Relaxed point defects in Al6C3N2 (R-3m)

Each is one defect in a periodic cell, named by the atoms that it adds and removes. Nearby atoms may have rearranged, and its site needn't be the most stable one. Unless it was free, the lattice is the bulk crystal's, which may come from another functional.

One interstitial He atom (Al18C9HeN6), relaxed in r2SCAN with the lattice free:
34
Lattice="-4.9002 -2.8292 0 0 -5.6583 0 0 -1.8862 13.4483" pbc="T T T"
C -3.262 -5.659 0.013
C -4.894 -2.83 0.013
C -1.628 -2.831 0.013
Al -3.326 -7.583 1.014
Al -4.83 -4.754 1.014
Al -1.628 -4.642 1.014
He -1.628 -6.602 1.711
N -3.287 -7.56 2.842
N -4.869 -4.731 2.842
N -1.628 -4.687 2.842
Al -4.881 -8.481 3.567
Al -3.274 -5.652 3.567
Al -1.628 -2.846 3.566
C -4.895 -8.489 5.481
C -3.261 -5.66 5.481
C -1.628 -2.83 5.481
Al -3.261 -7.545 5.846
Al -4.895 -4.716 5.846
Al -1.628 -4.717 5.846
Al -4.895 -8.489 7.67
Al -3.261 -5.66 7.67
Al -1.628 -2.83 7.666
C -3.261 -7.546 8.031
C -4.895 -4.717 8.031
C -1.628 -4.715 8.031
Al -3.259 -7.547 9.947
Al -4.897 -4.718 9.947
Al -1.628 -4.713 9.947
N -4.895 -8.489 10.648
N -3.261 -5.659 10.648
N -1.628 -2.83 10.667
Al -4.895 -8.489 12.458
Al -3.261 -5.659 12.458
Al -1.628 -2.83 12.485
